Relaxed structures: F-43m ZnS(100) on Fd-3m La2Sn2O7(100)

4 cells of ZnS(100) on 1 of La2Sn2O7(100), with [011] along [011]; the film is strained by −0.3% and −0.3% in the plane and +0.4% along its normal. The learned potential PET-MAD placed the film on the substrate, for up to three pairs of terminations. DFT then relaxed up to 6 Å on each side of the interface, with the rest of the substrate held and the rest of the film rigid, and the same atoms of each slab alone.

The interface (14 La, 49 O, 28 S, 14 Sn and 28 Zn atoms), relaxed in r2SCAN+rVV10:
133
Lattice="7.5693 0 0 0 7.5693 0 0 0 50.4" pbc="T T F"
Sn 3.788 1.858 6.985
La 7.564 5.153 7.014
O 3.788 7.557 7.545
O 7.568 7.235 7.775
O 2.194 2.33 8.024
O 5.38 2.328 8.028
O 1.998 5.298 8.068
O 5.567 5.295 8.069
O 0 3.703 8.813
La 1.86 7.494 9.111
La 5.706 7.495 9.116
Sn 1.9 3.805 9.455
Sn 5.671 3.805 9.457
O 3.785 3.799 10.26
O 3.782 7.556 10.579
O 1.6 2.229 10.748
O 5.968 2.231 10.75
O 1.589 5.351 10.779
O 5.979 5.352 10.777
O 7.565 0.002 11.138
Sn -0.001 1.875 12.01
La 3.782 1.855 11.975
Sn 0 5.702 12.032
La 3.783 5.716 11.999
O 0 3.785 12.896
O 1.554 1.554 13.374
O 6.015 1.554 13.374
O 3.785 3.785 13.374
O 1.554 6.015 13.374
O 6.015 6.015 13.374
O 3.785 0 13.852
Sn 1.892 0 14.712
Sn 5.677 0 14.712
La 1.892 3.785 14.712
La 5.677 3.785 14.712
O 0 0 15.572
O 2.23 1.554 16.05
O 5.339 1.554 16.05
O 0 3.785 16.05
O 2.23 6.015 16.05
O 5.339 6.015 16.05
O 3.785 3.785 16.528
La 0 1.892 17.388
Sn 3.785 1.892 17.388
La 0 5.677 17.388
Sn 3.785 5.677 17.388
O 3.785 0 18.248
O 0 0 18.726
O 2.23 2.23 18.726
O 5.339 2.23 18.726
O 2.23 5.339 18.726
O 5.339 5.339 18.726
O 0 3.785 19.204
La 1.914 0.006 20.016
La 5.662 0.011 20.029
Sn 1.884 3.791 20.049
Sn 5.681 3.791 20.047
O 3.78 3.794 20.88
O 3.786 0.015 21.336
O 1.552 2.236 21.414
O 6.023 2.26 21.42
O 6.016 5.336 21.428
O 1.552 5.36 21.423
O 0.006 0.021 21.968
Sn 0.004 1.911 22.746
La 3.757 1.944 22.692
La 3.764 5.66 22.693
Sn 7.566 5.712 22.751
O 0.129 3.816 23.522
O 3.723 0.007 24.12
O 6.024 1.697 24.136
O 3.617 3.801 24.126
O 1.527 1.673 24.199
O 6.027 5.928 24.164
O 1.515 5.979 24.228
Zn 1.761 3.882 24.859
Zn 5.541 0.039 25.08
La 5.814 3.806 25.191
Sn 2.062 0.059 25.272
S 0.117 0.142 26.837
S 0.544 3.946 26.929
S 3.997 0.254 26.997
S 3.88 4.076 27.195
Zn 0.329 2.057 28.248
Zn 0.328 5.848 28.26
Zn 4.019 2.183 28.402
Zn 4.046 5.94 28.436
S 5.992 2.108 29.639
S 2.128 2.092 29.725
S 2.13 5.942 29.731
S 6.008 5.92 29.666
Zn 5.964 0.24 31.025
Zn 2.157 4.02 31.028
Zn 5.958 4.011 31.009
Zn 2.156 0.236 31.073
S 0.274 0.231 32.385
S 4.058 0.231 32.385
S 0.274 4.016 32.385
S 4.058 4.016 32.385
Zn 0.274 2.124 33.734
Zn 4.058 2.124 33.734
Zn 0.274 5.908 33.734
Zn 4.058 5.908 33.734
S 2.166 2.124 35.083
S 5.95 2.124 35.083
S 2.166 5.908 35.083
S 5.95 5.908 35.083
Zn 2.166 0.231 36.431
Zn 5.95 0.231 36.431
Zn 2.166 4.016 36.431
Zn 5.95 4.016 36.431
S 0.274 0.231 37.78
S 4.058 0.231 37.78
S 0.274 4.016 37.78
S 4.058 4.016 37.78
Zn 0.273 2.124 39.131
Zn 4.06 2.124 39.108
Zn 0.275 5.909 39.108
Zn 4.058 5.908 39.131
S 2.184 2.121 40.474
S 5.934 2.121 40.476
S 2.15 5.906 40.476
S 5.969 5.906 40.474
Zn 2.165 0.229 41.83
Zn 5.955 0.229 41.828
Zn 2.17 4.014 41.828
Zn 5.949 4.013 41.83
S 4.06 0.009 43.22
S 0.274 0.442 43.228
S 0.276 3.794 43.22
S 4.059 4.227 43.228
Zn 4.065 2.116 43.423
Zn 0.28 5.901 43.423

The slab of Fd-3m La2Sn2O7(100) alone (14 La, 49 O and 14 Sn atoms), relaxed in r2SCAN+rVV10:
77
Lattice="7.5693 0 0 0 7.5693 0 0 0 32" pbc="T T F"
Sn 3.788 1.858 6.958
La 7.564 5.153 6.987
O 3.788 7.557 7.518
O 7.568 7.235 7.748
O 2.194 2.33 7.997
O 5.38 2.328 8.001
O 1.998 5.298 8.041
O 5.567 5.295 8.042
O 0 3.703 8.786
La 1.86 7.494 9.084
La 5.706 7.495 9.089
Sn 1.9 3.805 9.428
Sn 5.671 3.805 9.431
O 3.785 3.799 10.233
O 3.782 7.556 10.553
O 1.6 2.229 10.722
O 5.968 2.231 10.723
O 1.589 5.351 10.753
O 5.979 5.352 10.75
O 7.565 0.002 11.111
La 3.782 1.855 11.948
Sn -0.001 1.875 11.983
Sn 0 5.702 12.006
La 3.783 5.716 11.972
O 0 3.785 12.869
O 1.554 1.554 13.347
O 6.015 1.554 13.347
O 3.785 3.785 13.347
O 1.554 6.015 13.347
O 6.015 6.015 13.347
O 3.785 0 13.825
Sn 1.892 0 14.685
Sn 5.677 0 14.685
La 1.892 3.785 14.685
La 5.677 3.785 14.685
O 0 0 15.545
O 2.23 1.554 16.023
O 5.339 1.554 16.023
O 0 3.785 16.023
O 2.23 6.015 16.023
O 5.339 6.015 16.023
O 3.785 3.785 16.501
La 0 1.892 17.361
Sn 3.785 1.892 17.361
La 0 5.677 17.361
Sn 3.785 5.677 17.361
O 3.785 0 18.221
O 0 0 18.699
O 2.23 2.23 18.699
O 5.339 2.23 18.699
O 2.23 5.339 18.699
O 5.339 5.339 18.699
O 0 3.785 19.177
La 5.554 0 19.918
Sn 5.682 3.784 20.016
La 1.932 0.001 20.081
Sn 1.911 3.785 20.058
O 3.824 3.784 20.915
O 6.062 2.099 21.241
O 6.061 5.471 21.241
O 3.807 0 21.387
O 1.551 2.209 21.389
O 1.551 5.361 21.389
O 0.568 0.001 22.485
Sn 7.513 1.941 22.654
Sn 7.512 5.63 22.653
La 3.895 1.936 22.872
La 3.894 5.632 22.869
O 7.488 3.786 23.223
O 5.965 1.748 23.972
O 5.963 5.823 23.969
O 4.118 3.785 24.247
O 3.402 7.568 24.213
Sn 1.493 0 24.494
O 1.122 1.873 24.498
O 1.116 5.698 24.502
La 6.151 3.787 25.077

The strained slab of F-43m ZnS(100) alone (28 S and 28 Zn atoms), relaxed in r2SCAN+rVV10:
56
Lattice="7.5693 0 0 0 7.5693 0 0 0 30.24" pbc="T T F"
Zn 5.928 0.323 6.755
Zn 2.143 4.108 6.755
S 0.47 0.323 6.971
S 3.817 0.323 6.972
S 0.032 4.108 6.972
S 4.255 4.108 6.971
Zn 0.252 2.215 8.365
Zn 4.037 2.216 8.365
Zn 0.252 6 8.365
Zn 4.037 6 8.365
S 2.144 2.227 9.733
S 5.929 2.202 9.732
S 2.145 5.987 9.733
S 5.929 6.011 9.732
Zn 2.146 0.322 11.072
Zn 5.931 0.322 11.088
Zn 2.146 4.107 11.088
Zn 5.931 4.107 11.071
S 0.254 0.321 12.428
S 4.039 0.321 12.428
S 0.254 4.105 12.428
S 4.039 4.105 12.428
Zn 0.254 2.213 13.776
Zn 4.039 2.213 13.776
Zn 0.254 5.998 13.776
Zn 4.039 5.998 13.776
S 2.146 2.213 15.125
S 5.931 2.213 15.125
S 2.146 5.998 15.125
S 5.931 5.998 15.125
Zn 2.146 0.321 16.474
Zn 5.931 0.321 16.474
Zn 2.146 4.105 16.474
Zn 5.931 4.105 16.474
S 0.254 0.321 17.822
S 4.039 0.321 17.822
S 0.254 4.105 17.822
S 4.039 4.105 17.822
Zn 0.254 2.213 19.173
Zn 4.04 2.214 19.15
Zn 0.256 5.998 19.15
Zn 4.039 5.998 19.173
S 2.165 2.211 20.517
S 5.915 2.211 20.518
S 2.13 5.995 20.518
S 5.95 5.995 20.517
Zn 2.145 0.318 21.872
Zn 5.935 0.319 21.87
Zn 2.151 4.103 21.87
Zn 5.93 4.103 21.872
S 4.041 0.099 23.262
S 0.255 0.532 23.271
S 0.256 3.884 23.262
S 4.039 4.316 23.271
Zn 4.045 2.206 23.466
Zn 0.261 5.991 23.466

The interface (14 La, 49 O, 28 S, 14 Sn and 28 Zn atoms), relaxed in r2SCAN+rVV10:
133
Lattice="7.5693 0 0 0 7.5693 0 0 0 53.76" pbc="T T F"
O 2.099 5.888 7.218
O 5.457 5.877 7.209
La 7.564 5.438 8.056
Sn 3.781 5.92 8.227
O 3.782 0.034 9.409
O 7.566 7.157 9.562
O 2.341 5.162 9.698
O 5.231 5.166 9.698
O 0 3.719 10.15
La 1.871 7.433 10.782
La 5.694 7.432 10.783
Sn 1.823 3.87 11.089
Sn 5.745 3.87 11.087
O 3.784 3.662 11.817
O 1.549 2.185 12.178
O 6.021 2.187 12.178
O 3.783 7.54 12.288
O 1.559 5.381 12.373
O 6.011 5.38 12.371
O 7.566 0.009 12.804
Sn 0 1.873 13.611
La 3.784 1.853 13.586
La 3.785 5.713 13.645
Sn 0 5.726 13.677
O 0 3.785 14.487
O 1.554 1.554 14.965
O 6.015 1.554 14.965
O 3.785 3.785 14.965
O 1.554 6.015 14.965
O 6.015 6.015 14.965
O 3.785 0 15.443
Sn 1.892 0 16.303
Sn 5.677 0 16.303
La 1.892 3.785 16.303
La 5.677 3.785 16.303
O 0 0 17.163
O 2.23 1.554 17.641
O 5.339 1.554 17.641
O 0 3.785 17.641
O 2.23 6.015 17.641
O 5.339 6.015 17.641
O 3.785 3.785 18.119
La 0 1.892 18.979
Sn 3.785 1.892 18.979
La 0 5.677 18.979
Sn 3.785 5.677 18.979
O 3.785 0 19.839
O 0 0 20.317
O 2.23 2.23 20.317
O 5.339 2.23 20.317
O 2.23 5.339 20.317
O 5.339 5.339 20.317
O 0 3.785 20.796
La 5.633 0.006 21.628
Sn 5.63 3.781 21.607
La 1.933 0.008 21.693
Sn 1.914 3.789 21.667
O 3.777 3.784 22.474
O 5.981 5.346 22.891
O 3.814 0.03 22.986
O 5.971 2.237 22.959
O 1.614 2.244 23.113
O 1.587 5.349 23.079
O 0.126 0.017 23.471
Sn 7.505 1.97 24.211
Sn 7.474 5.628 24.183
La 3.894 1.925 24.523
La 3.902 5.651 24.453
O 0.071 3.814 25.099
O 6.145 6.151 25.532
O 6.359 1.491 25.741
O 4.233 3.804 25.672
O 3.788 7.548 25.832
Sn 5.459 0.034 26.984
La 5.982 3.779 27.232
O 5.025 1.749 27.882
O 5.793 6.014 28.072
Zn 3.88 1.893 29.457
Zn 7.022 6.015 29.602
S 3.654 4.028 29.907
S 7.418 3.881 29.965
S 7.396 0.514 30.095
S 3.563 7.42 30.114
Zn 1.792 3.959 31.339
Zn 1.706 0.186 31.437
Zn 5.465 0.193 31.439
Zn 5.477 3.941 31.384
S 1.704 5.823 32.749
S 1.737 2.102 32.758
S 5.493 2.086 32.781
S 5.519 5.832 32.758
Zn 3.603 2.074 34.123
Zn 7.411 2.074 34.103
Zn 3.603 5.848 34.096
Zn 7.403 5.842 34.115
S 3.613 0.175 35.459
S 7.398 0.175 35.459
S 3.613 3.96 35.459
S 7.398 3.96 35.459
Zn 1.721 0.175 36.808
Zn 5.506 0.175 36.808
Zn 1.721 3.96 36.808
Zn 5.506 3.96 36.808
S 1.721 2.067 38.156
S 5.506 2.067 38.156
S 1.721 5.852 38.156
S 5.506 5.852 38.156
Zn 3.613 2.067 39.505
Zn 7.398 2.067 39.505
Zn 3.613 5.852 39.505
Zn 7.398 5.852 39.505
S 3.613 0.175 40.854
S 7.398 0.175 40.854
S 3.613 3.96 40.854
S 7.398 3.96 40.854
Zn 1.721 0.175 42.205
Zn 5.506 0.177 42.181
Zn 1.722 3.961 42.181
Zn 5.506 3.96 42.205
S 1.719 2.086 43.548
S 5.503 2.051 43.55
S 1.719 5.836 43.55
S 5.503 5.871 43.548
Zn 3.611 2.072 44.902
Zn 7.396 2.066 44.903
Zn 3.611 5.851 44.903
Zn 7.396 5.856 44.902
S 0.04 0.175 46.302
S 3.392 0.177 46.293
S 3.824 3.96 46.302
S 7.176 3.962 46.293
Zn 5.498 0.181 46.497
Zn 1.714 3.966 46.497

The interface (14 La, 49 O, 28 S, 14 Sn and 28 Zn atoms), relaxed in r2SCAN+rVV10:
133
Lattice="7.5693 0 0 0 7.5693 0 0 0 51.84" pbc="T T F"
O 2.371 5.312 6.696
La 0.355 5.143 7.911
Sn 3.703 5.51 8.08
O 5.357 4.564 8.662
O 4.165 7.289 8.767
O 0.045 7.038 8.94
O 2.5 2.347 9.275
O 2.227 5.332 9.402
O 0.009 3.722 9.769
La 2.046 0.318 10.069
La 5.886 7.566 10.398
Sn 1.935 3.702 10.605
Sn 5.741 3.844 10.576
O 3.889 3.81 11.399
O 3.84 0.027 11.688
O 6.057 2.164 11.656
O 6.036 5.465 11.701
O 1.599 2.163 11.889
O 1.573 5.165 11.97
O 0.005 0 12.301
La 3.775 1.84 13.138
La 3.709 5.725 13.086
Sn 0.015 1.865 13.157
Sn 0.011 5.699 13.151
O 0 3.785 13.992
O 1.554 1.554 14.47
O 6.015 1.554 14.47
O 3.785 3.785 14.47
O 1.554 6.015 14.47
O 6.015 6.015 14.47
O 3.785 0 14.948
Sn 1.892 0 15.808
Sn 5.677 0 15.808
La 1.892 3.785 15.808
La 5.677 3.785 15.808
O 0 0 16.668
O 2.23 1.554 17.146
O 5.339 1.554 17.146
O 0 3.785 17.146
O 2.23 6.015 17.146
O 5.339 6.015 17.146
O 3.785 3.785 17.624
La 0 1.892 18.484
Sn 3.785 1.892 18.484
La 0 5.677 18.484
Sn 3.785 5.677 18.484
O 3.785 0 19.344
O 0 0 19.822
O 2.23 2.23 19.822
O 5.339 2.23 19.822
O 2.23 5.339 19.822
O 5.339 5.339 19.822
O 0 3.785 20.3
Sn 1.913 3.768 21.139
Sn 5.651 3.763 21.142
La 1.937 0.026 21.162
La 5.628 0.079 21.182
O 3.775 3.777 22.009
O 1.581 2.197 22.414
O 6.148 2.214 22.364
O 5.894 5.315 22.54
O 1.647 5.33 22.612
O 3.781 7.557 22.621
O 7.524 7.462 22.83
Sn 0.043 1.798 23.727
Sn 7.514 5.616 23.655
La 3.816 5.532 23.856
La 3.482 1.821 24.171
O 0.101 3.776 24.465
O 1.462 1.117 24.947
O 5.938 1.457 24.923
O 4.243 3.813 25.244
O 6.578 6.012 25.443
O 3.934 7.313 25.788
La 6.216 3.581 26.315
Sn 5.889 0.056 26.391
Zn 2.875 7.085 27.346
O 6.651 1.508 27.418
S 1.019 6.903 28.523
S 1.202 3.234 28.67
S 4.828 6.844 28.692
S 4.598 3.154 28.887
Zn 6.735 2.415 29.128
Zn 1.354 1.2 29.841
Zn 1.169 5.094 29.986
Zn 4.692 1.134 30.105
Zn 4.84 5.009 30.167
S 6.778 1.272 31.333
S 6.805 5.078 31.398
S 2.916 1.246 31.509
S 2.951 5.101 31.482
Zn 6.751 3.172 32.74
Zn 2.954 3.201 32.782
Zn 2.951 6.935 32.831
Zn 6.749 6.935 32.759
S 1.066 3.18 34.129
S 4.851 3.18 34.129
S 1.066 6.964 34.129
S 4.851 6.964 34.129
Zn 1.066 1.287 35.478
Zn 4.851 1.287 35.478
Zn 1.066 5.072 35.478
Zn 4.851 5.072 35.478
S 2.959 1.287 36.827
S 6.743 1.287 36.827
S 2.959 5.072 36.827
S 6.743 5.072 36.827
Zn 2.959 3.18 38.175
Zn 6.743 3.18 38.175
Zn 2.959 6.964 38.175
Zn 6.743 6.964 38.175
S 1.066 3.18 39.524
S 4.851 3.18 39.524
S 1.066 6.964 39.524
S 4.851 6.964 39.524
Zn 1.068 1.288 40.852
Zn 4.851 1.287 40.875
Zn 1.066 5.072 40.875
Zn 4.853 5.072 40.852
S 2.942 1.285 42.22
S 6.762 1.285 42.219
S 2.977 5.069 42.219
S 6.727 5.07 42.22
Zn 2.958 3.177 43.574
Zn 6.748 3.177 43.572
Zn 2.963 6.962 43.572
Zn 6.742 6.962 43.574
S 4.853 2.958 44.964
S 1.067 3.391 44.973
S 1.069 6.742 44.964
S 4.851 7.175 44.973
Zn 1.073 1.28 45.168
Zn 4.857 5.065 45.168
